Relaxed structures from a DFT study of the etch step (*Si)3SiF + HCl(g) → (*Si)2SiClF + *SiH (HCl breaking the Si-Si back bond) on Si(111), with one H on each top Si atom

They can include metastable forms and reference structures, such as a clean host or a free molecule. Learned potentials proposed many of the starting structures, and made any amorphous part.

A slab (ClFH18Si54), relaxed in r2SCAN+rVV10 with the first 27 atoms held:
74
Lattice="11.531 0 0 -5.7655 9.9861 0 0 0 25" pbc="T T F"
H 1.922 1.11 6
H 5.765 1.11 6
H 9.609 1.11 6
H 0 4.438 6
H 3.844 4.438 6
H 7.687 4.438 6
H -1.922 7.767 6
H 1.922 7.767 6
H 5.766 7.767 6
Si 1.922 1.11 7.496
Si 5.765 1.11 7.496
Si 9.609 1.11 7.496
Si 0 4.438 7.496
Si 3.844 4.438 7.496
Si 7.687 4.438 7.496
Si -1.922 7.767 7.496
Si 1.922 7.767 7.496
Si 5.766 7.767 7.496
Si 0 0 8.28
Si 3.844 0 8.28
Si 7.687 0 8.28
Si -1.922 3.329 8.28
Si 1.922 3.329 8.28
Si 5.766 3.329 8.28
Si -3.844 6.657 8.28
Si 0 6.657 8.28
Si 3.844 6.657 8.28
Si 7.687 0.001 10.63
Si 11.529 0 10.63
Si -1.922 3.329 10.63
Si 1.92 3.328 10.629
Si 5.768 3.329 10.628
Si -3.841 6.661 10.63
Si -0.003 6.658 10.629
Si 3.843 6.662 10.629
Si -1.922 9.985 10.628
Si -0.001 2.22 11.418
Si 3.845 2.221 11.41
Si 7.689 2.219 11.419
Si -1.922 5.546 11.422
Si 1.923 5.548 11.412
Si 5.765 5.548 11.411
Si -3.844 8.879 11.421
Si 0.001 8.877 11.418
Si 3.843 8.879 11.421
Si 0 2.219 13.77
Si 3.844 2.206 13.763
Si 7.69 2.221 13.769
Si -1.921 5.549 13.775
Si 1.912 5.557 13.764
Si 5.777 5.559 13.763
Si -3.845 8.876 13.772
Si 0.001 8.877 13.77
Si 3.841 8.877 13.774
Si 1.92 1.109 14.537
Si 5.771 1.109 14.535
Si 9.61 1.11 14.536
Si 0 4.436 14.538
Si 3.846 4.437 14.477
Si 7.689 4.438 14.539
Si -1.921 7.769 14.538
Si 1.919 7.772 14.54
Si 5.764 7.773 14.542
H 1.924 1.111 16.031
H 5.766 1.111 16.029
H 9.612 1.114 16.031
H 0.009 4.442 16.032
H 7.683 4.44 16.034
H -1.916 7.77 16.032
H 1.911 7.763 16.032
H 5.771 7.767 16.034
F 3.852 4.427 16.113
H 3.844 5.745 17.508
Cl 3.806 6.678 18.393

A slab (ClFH18Si54), relaxed in r2SCAN+rVV10 with the first 27 atoms held:
74
Lattice="11.531 0 0 -5.7655 9.9861 0 0 0 25" pbc="T T F"
H 1.922 1.11 6
H 5.765 1.11 6
H 9.609 1.11 6
H 0 4.438 6
H 3.844 4.438 6
H 7.687 4.438 6
H -1.922 7.767 6
H 1.922 7.767 6
H 5.766 7.767 6
Si 1.922 1.11 7.496
Si 5.765 1.11 7.496
Si 9.609 1.11 7.496
Si 0 4.438 7.496
Si 3.844 4.438 7.496
Si 7.687 4.438 7.496
Si -1.922 7.767 7.496
Si 1.922 7.767 7.496
Si 5.766 7.767 7.496
Si 0 0 8.28
Si 3.844 0 8.28
Si 7.687 0 8.28
Si -1.922 3.329 8.28
Si 1.922 3.329 8.28
Si 5.766 3.329 8.28
Si -3.844 6.657 8.28
Si 0 6.657 8.28
Si 3.844 6.657 8.28
Si 0.002 0.001 10.629
Si 7.686 0 10.63
Si -1.921 3.328 10.629
Si 1.921 3.326 10.629
Si 5.767 3.328 10.629
Si -3.842 6.658 10.629
Si -0.002 6.659 10.63
Si 3.845 6.658 10.628
Si -1.921 9.985 10.63
Si 0 2.219 11.42
Si 3.844 2.22 11.413
Si 7.689 2.219 11.416
Si -1.921 5.546 11.417
Si 1.924 5.546 11.409
Si 5.766 5.546 11.412
Si -3.843 8.876 11.419
Si 0.001 8.876 11.424
Si 3.846 8.878 11.413
Si 0.001 2.217 13.773
Si 3.844 2.21 13.766
Si 7.687 2.219 13.766
Si -1.923 5.547 13.767
Si 1.916 5.543 13.761
Si 5.774 5.551 13.765
Si -3.843 8.877 13.77
Si -0.006 8.88 13.779
Si 3.852 8.881 13.763
Si 1.922 1.107 14.537
Si 5.77 1.114 14.539
Si 9.608 1.11 14.533
Si -0.003 4.437 14.535
Si 3.847 4.437 14.507
Si 7.691 4.436 14.533
Si -1.926 7.763 14.537
Si 1.928 7.766 14.506
Si 5.768 7.768 14.534
H 1.926 1.104 16.031
H 5.771 1.123 16.032
H 9.604 1.103 16.028
H 0.001 4.447 16.029
H 7.692 4.437 16.027
H -1.933 7.758 16.03
H 1.964 7.751 16.008
H 5.765 7.769 16.028
F 3.842 4.443 16.123
H 0.824 8.419 17.319
Cl 0.058 8.783 18.286

A slab (ClFH18Si54), relaxed in r2SCAN+rVV10 with the first 27 atoms held:
74
Lattice="11.531 0 0 -5.7655 9.9861 0 0 0 25" pbc="T T F"
H 1.922 1.11 6
H 5.765 1.11 6
H 9.609 1.11 6
H 0 4.438 6
H 3.844 4.438 6
H 7.687 4.438 6
H -1.922 7.767 6
H 1.922 7.767 6
H 5.766 7.767 6
Si 1.922 1.11 7.496
Si 5.765 1.11 7.496
Si 9.609 1.11 7.496
Si 0 4.438 7.496
Si 3.844 4.438 7.496
Si 7.687 4.438 7.496
Si -1.922 7.767 7.496
Si 1.922 7.767 7.496
Si 5.766 7.767 7.496
Si 0 0 8.28
Si 3.844 0 8.28
Si 7.687 0 8.28
Si -1.922 3.329 8.28
Si 1.922 3.329 8.28
Si 5.766 3.329 8.28
Si -3.844 6.657 8.28
Si 0 6.657 8.28
Si 3.844 6.657 8.28
Si 0 0 10.63
Si 7.688 -0.001 10.63
Si -1.921 3.329 10.63
Si 1.92 3.328 10.629
Si 5.768 3.328 10.629
Si -3.842 6.658 10.63
Si -0.002 6.658 10.629
Si 3.844 6.66 10.629
Si -1.921 9.984 10.628
Si 0 2.218 11.418
Si 3.845 2.22 11.409
Si 7.69 2.218 11.418
Si -1.921 5.547 11.419
Si 1.924 5.547 11.411
Si 5.765 5.547 11.412
Si -3.843 8.877 11.417
Si 0.001 8.877 11.417
Si 3.845 8.877 11.421
Si 0 2.218 13.77
Si 3.845 2.205 13.761
Si 7.69 2.218 13.769
Si -1.921 5.549 13.772
Si 1.912 5.555 13.765
Si 5.777 5.555 13.766
Si -3.842 8.876 13.767
Si 0 8.875 13.767
Si 3.845 8.876 13.773
Si 1.92 1.107 14.533
Si 5.771 1.106 14.533
Si 9.611 1.108 14.536
Si -0.001 4.435 14.535
Si 3.845 4.435 14.482
Si 7.692 4.435 14.535
Si -1.921 7.768 14.533
Si 1.921 7.772 14.537
Si 5.769 7.772 14.537
H 1.926 1.107 16.027
H 5.765 1.106 16.027
H 9.611 1.11 16.03
H 0.003 4.439 16.029
H 7.688 4.439 16.029
H -1.921 7.769 16.028
H 1.91 7.768 16.03
H 5.781 7.769 16.029
F 3.842 4.421 16.118
H 3.836 5.751 17.519
Cl 3.852 6.734 18.35

A slab (ClFH18Si54), relaxed in r2SCAN+rVV10 with the first 27 atoms held:
74
Lattice="11.531 0 0 -5.7655 9.9861 0 0 0 25" pbc="T T F"
H 1.922 1.11 6
H 5.765 1.11 6
H 9.609 1.11 6
H 0 4.438 6
H 3.844 4.438 6
H 7.687 4.438 6
H -1.922 7.767 6
H 1.922 7.767 6
H 5.766 7.767 6
Si 1.922 1.11 7.496
Si 5.765 1.11 7.496
Si 9.609 1.11 7.496
Si 0 4.438 7.496
Si 3.844 4.438 7.496
Si 7.687 4.438 7.496
Si -1.922 7.767 7.496
Si 1.922 7.767 7.496
Si 5.766 7.767 7.496
Si 0 0 8.28
Si 3.844 0 8.28
Si 7.687 0 8.28
Si -1.922 3.329 8.28
Si 1.922 3.329 8.28
Si 5.766 3.329 8.28
Si -3.844 6.657 8.28
Si 0 6.657 8.28
Si 3.844 6.657 8.28
Si 3.851 0.031 10.645
Si 1.914 3.323 10.646
Si 5.763 3.334 10.633
Si 9.602 3.318 10.627
Si 0.03 6.647 10.645
Si -3.798 6.684 10.584
Si 3.846 6.652 10.633
Si 1.913 9.98 10.63
Si 5.754 9.985 10.627
Si 5.823 5.58 11.317
Si -0.011 2.211 11.432
Si 7.677 2.212 11.418
Si -1.913 5.544 11.381
Si -3.841 8.886 11.382
Si -0.007 8.871 11.424
Si 3.833 8.869 11.418
Si 3.837 2.254 11.486
Si 1.948 5.523 11.484
Si 5.839 5.586 13.631
Si -1.992 5.535 13.713
Si -3.89 8.817 13.713
Si -0.035 2.198 13.786
Si 7.65 2.192 13.77
H 4.551 4.838 13.804
Si -0.035 8.854 13.776
Si 3.803 8.854 13.77
Si 3.786 2.148 13.868
Si 1.836 5.53 13.866
Si 1.85 0.999 14.536
Si 9.573 1.086 14.536
Si -0.127 4.43 14.535
Si 7.65 4.413 14.507
Si -1.969 7.738 14.507
Si 5.725 7.74 14.508
Si 5.745 1.075 14.573
Si 1.884 7.762 14.573
Si 3.218 4.074 15.117
H 1.827 0.889 16.022
H 9.571 1.085 16.03
H -0.235 4.465 16.021
H 7.666 4.476 15.997
H -1.99 7.725 16.002
H 5.789 7.723 15.998
H 5.793 1.054 16.066
H 1.891 7.813 16.066
F 2.158 3.465 16.186
Cl 4.543 4.837 16.528

A slab (ClFH18Si54), relaxed in r2SCAN+rVV10 with the first 27 atoms held:
74
Lattice="11.531 0 0 -5.7655 9.9861 0 0 0 25" pbc="T T F"
H 1.922 1.11 6
H 5.766 1.11 6
H 9.609 1.11 6
H 0 4.438 6
H 3.844 4.438 6
H 7.687 4.438 6
H -1.922 7.767 6
H 1.922 7.767 6
H 5.766 7.767 6
Si 1.922 1.11 7.496
Si 5.766 1.11 7.496
Si 9.609 1.11 7.496
Si 0 4.438 7.496
Si 3.844 4.438 7.496
Si 7.687 4.438 7.496
Si -1.922 7.767 7.496
Si 1.922 7.767 7.496
Si 5.766 7.767 7.496
Si 0 0 8.28
Si 3.844 0 8.28
Si 7.687 0 8.28
Si -1.922 3.329 8.28
Si 1.922 3.329 8.28
Si 5.766 3.329 8.28
Si -3.844 6.658 8.28
Si 0 6.658 8.28
Si 3.844 6.658 8.28
Si 3.838 0.03 10.644
Si -1.914 3.319 10.627
Si 1.926 3.333 10.633
Si 5.775 3.324 10.646
Si 7.659 6.648 10.644
Si -0.044 6.683 10.584
Si 3.842 6.652 10.633
Si -5.756 9.981 10.63
Si 1.934 9.985 10.627
Si 1.867 5.58 11.317
Si 0.012 2.213 11.418
Si 7.701 2.212 11.431
Si -1.929 5.544 11.381
Si -3.835 8.872 11.424
Si 0 8.885 11.381
Si 3.856 8.869 11.418
Si 3.853 2.253 11.484
Si 5.741 5.524 11.484
Si 1.851 5.59 13.631
Si -1.849 5.536 13.713
Si 0.047 8.82 13.713
Si 0.04 2.194 13.77
Si 7.724 2.198 13.785
H 3.142 4.846 13.807
Si -3.808 8.856 13.776
Si 3.886 8.856 13.77
Si 3.903 2.151 13.867
Si 5.855 5.53 13.867
Si 5.839 1.001 14.535
Si 9.649 1.087 14.536
Si 0.042 4.415 14.507
Si 7.819 4.43 14.535
Si -1.873 7.739 14.507
Si 1.963 7.743 14.507
Si 1.945 1.078 14.572
Si 5.805 7.763 14.573
Si 4.474 4.075 15.116
H 5.863 0.889 16.021
H 9.65 1.087 16.031
H 0.026 4.477 15.997
H 7.927 4.464 16.021
H -1.851 7.726 16.002
H 1.9 7.726 15.997
H 1.897 1.057 16.066
H 5.8 7.813 16.066
F 5.534 3.463 16.183
Cl 3.151 4.839 16.528
